Relaxed surfaces of Ag6CdF12 (R-3)

Miller indices refer to the conventional cell with roughly a = 10.3 Å, c = 9.9 Å. A slab's termination, or an adsorbate's site, needn't be the most stable one. Unless it was free, the lattice is the bulk crystal's, which may come from another functional.

A (0001) slab (24 Ag, 4 Cd and 48 F atoms, net moment 16 μB), relaxed in r2SCAN:
76
Lattice="10.1176 0 0 5.0588 8.7621 0 0 0 26.3398" pbc="T T F"
F 9.228 1.791 7.085
F 14.07 7.096 7.085
F 7.055 8.637 7.085
Cd 0 0 8.016
F 11.149 4.072 8.079
F 8.069 5.833 8.079
F 11.135 7.619 8.079
Ag 9.165 3.411 8.371
Ag 12.699 6.232 8.371
Ag 8.489 7.882 8.371
Ag 6.461 0.917 8.585
Ag 2.622 2.708 8.585
Ag 6.093 5.137 8.585
F 4.18 1.15 8.653
F 7.032 3.045 8.653
F 3.965 4.567 8.653
F 8.36 0.144 9.45
F 1.004 1.45 9.45
F 5.813 7.167 9.45
F 9.043 4.296 10.313
F 11.993 5.684 10.313
F 9.316 7.545 10.313
F 6.2 1.229 11.161
F 3.023 2.778 11.161
F 5.953 4.755 11.161
Cd 10.118 5.841 11.482
Ag 4.17 0.661 11.564
Ag 11.081 2.171 11.615
Ag 7.461 3.281 11.564
Ag 3.546 4.821 11.564
Ag 6.458 6.842 11.615
Ag 12.814 8.51 11.615
F 2.15 0.048 12.045
F 9.001 1.838 12.045
F 4.025 6.877 12.045
F 11.068 4.217 12.629
F 8.236 5.83 12.629
F 11.049 7.476 12.629
F 4.128 1.286 13.711
F 6.94 2.932 13.711
F 4.108 4.545 13.711
F 11.151 1.886 14.295
F 6.175 6.924 14.295
F 13.027 8.714 14.295
Ag 2.362 0.252 14.724
Ag 8.719 1.92 14.724
Ag 4.096 6.591 14.724
Ag 11.63 3.941 14.776
Ag 7.716 5.482 14.776
Ag 11.007 8.101 14.776
Cd 5.059 2.921 14.858
F 9.223 4.007 15.179
F 12.153 5.984 15.179
F 8.976 7.533 15.179
F 5.86 1.217 16.026
F 3.183 3.078 16.026
F 6.133 4.466 16.026
F 9.364 1.595 16.89
F 14.172 7.312 16.89
F 6.817 8.618 16.89
F 11.211 4.195 17.687
F 8.145 5.717 17.687
F 10.997 7.612 17.687
Ag 9.083 3.625 17.755
Ag 12.554 6.054 17.755
Ag 8.715 7.845 17.755
Ag 6.688 0.88 17.969
Ag 2.477 2.53 17.969
Ag 6.012 5.351 17.969
Cd 0 0 18.323
F 4.042 1.143 18.261
F 7.107 2.929 18.261
F 4.028 4.691 18.261
F 8.122 0.125 19.254
F 1.106 1.666 19.254
F 5.949 6.971 19.254

A (11-20) slab (18 Ag, 3 Cd and 36 F atoms, net moment 8 μB), relaxed in r2SCAN with the first 23 atoms held:
57
Lattice="6.6535 0 0 -2.0784 8.3898 0 0 0 29.3676" pbc="T T F"
F 1.858 3.234 11.777
Ag 3.293 5.32 12.05
Ag 0.242 7.265 12.259
F 3.756 0.961 12.532
F -0.585 5.305 12.835
Ag 5.723 0.367 13.173
F 2.346 6.596 13.536
F -0.262 2.414 13.644
F -0.926 8.381 13.68
Ag 2.035 2.378 13.77
F 3.58 3.947 13.875
Cd -1.039 4.195 14.684
F 0.996 4.443 15.493
Ag 2.54 6.012 15.598
F 5.502 0.009 15.688
F 4.837 5.976 15.723
F 2.229 1.794 15.831
Ag -1.148 8.023 16.195
F 5.161 3.085 16.533
F 0.819 7.429 16.836
Ag 4.333 1.125 17.109
Ag 1.282 3.07 17.318
F 2.717 5.156 17.591
F 0.765 1.244 7.927
Ag 1.23 3.213 8.124
F -0.667 3.868 8.112
F 1.875 5.205 8.096
Ag 4.1 4.816 8.303
F 3.227 2.764 8.445
F -1.294 6.564 8.506
Ag 0.774 7.125 8.738
F 2.497 8.299 8.874
Cd 6.6 0.029 9.552
F 2.041 0.195 10.353
Ag 3.64 1.847 10.468
F 6.008 1.822 10.719
F 4.493 4.182 10.691
F 1.125 5.894 10.878
Ag -0.063 3.858 11.107
F 4.134 7.285 11.417
F 0.442 1.105 17.95
Ag 4.638 4.532 18.261
F 3.45 2.496 18.489
F -1.433 6.568 18.648
F 0.082 4.208 18.676
Ag 0.935 6.542 18.9
F 2.534 8.195 19.014
Cd -2.025 8.361 19.816
F 2.078 0.09 20.494
Ag 3.801 1.265 20.629
F 5.869 1.825 20.862
F 1.349 5.626 20.922
Ag 0.475 3.573 21.065
Ag 3.345 5.177 21.243
F 2.7 3.185 21.271
F 5.242 4.522 21.256
F 3.81 7.146 21.441

A (01-12) slab (18 Ag, 3 Cd and 36 F atoms, net moment 12 μB), relaxed in r2SCAN with the first 21 atoms held:
57
Lattice="6.6535 0 0 0 10.1176 0 0 0 27.5926" pbc="T T F"
F 3.268 8.97 11.395
Ag 3.074 0.914 11.979
F 0.777 1.04 12.015
F 4.424 6.206 12.003
Ag 2.321 7.484 12.671
F 6.2 8.269 12.686
F 2.897 2.907 12.836
Ag 0.931 3.548 13.429
F 4.619 0.809 13.548
Cd 0 0 13.796
F 5.502 4.055 13.805
F 1.152 6.063 13.787
F 2.035 9.308 14.044
Ag 5.723 6.57 14.163
F 3.756 7.211 14.757
F 0.454 1.849 14.906
Ag 4.333 2.634 14.921
F 2.229 3.911 15.59
F 5.877 9.078 15.577
Ag 3.579 9.204 15.614
F 3.385 1.148 16.198
F 3.787 4.063 7.422
F 1.704 6.404 7.932
Ag 3.736 5.966 8.206
F 0.827 3.068 8.52
Ag 3.047 2.472 8.595
F 3.846 7.911 8.961
F 5.532 5.779 9.267
Ag 1.81 8.601 9.344
F 2.157 0.695 9.372
Cd 0.889 5.043 9.522
F 6.448 9.275 9.704
Ag 0.055 1.488 9.903
F 2.873 4.414 10.158
F 4.671 2.221 10.322
Ag 5.335 7.774 10.744
F 1.246 6.887 10.756
F 0.141 3.967 11.357
Ag 4.612 4.154 11.353
Ag 2.041 5.963 16.24
F 6.513 6.151 16.235
Ag 1.319 2.344 16.849
F 5.408 3.231 16.837
F 1.983 7.897 17.271
F 3.78 5.703 17.434
Ag 6.599 8.629 17.69
F 0.205 0.843 17.889
Cd 5.765 5.075 18.071
Ag 4.843 1.517 18.248
F 4.497 9.423 18.221
F 1.122 4.339 18.326
F 2.807 2.207 18.631
Ag 3.607 7.646 18.998
F 5.827 7.05 19.073
Ag 2.917 4.152 19.387
F 4.95 3.713 19.66
F 2.866 6.055 20.171

A (10-11) slab (12 Ag, 2 Cd and 24 F atoms, net moment 8 μB), relaxed in r2SCAN:
38
Lattice="6.6535 0 0 -1.0392 6.5718 0 0 0 26.0486" pbc="T T F"
F 5.612 3.329 7.119
Ag 0.95 2.672 7.328
F 2.997 2 7.581
F -0.019 6.563 7.723
Ag 1.998 6.537 8.179
F 2.218 4.484 8.679
Ag 4.486 3.084 8.828
F 4.857 0.548 8.948
F 0.471 2.276 9.613
Cd 0.136 0.122 9.805
F 5.52 4.53 10.017
F 1.148 6.356 10.555
Ag 1.343 3.936 10.658
F 3.62 2.755 10.76
F 5.937 0.25 11.869
Ag 3.55 0.727 11.928
Ag 4.639 4.159 12.312
F 0.083 3.542 12.415
F 2.624 4.833 12.389
F 4.492 1.814 13.634
F 1.951 0.522 13.66
Ag -0.064 1.197 13.736
Ag 1.025 4.628 14.12
F 5.291 5.105 14.18
F 0.955 2.6 15.289
Ag 3.232 1.419 15.391
F 2.388 5.571 15.493
F 5.709 0.825 16.031
Cd 4.439 5.233 16.244
F 4.104 3.079 16.435
F -0.282 4.807 17.1
Ag 0.089 2.272 17.221
F 2.357 0.872 17.37
Ag 1.538 5.391 17.87
F 3.555 5.364 18.326
F 1.578 3.356 18.467
Ag 3.626 2.683 18.721
F 5.617 2.026 18.929
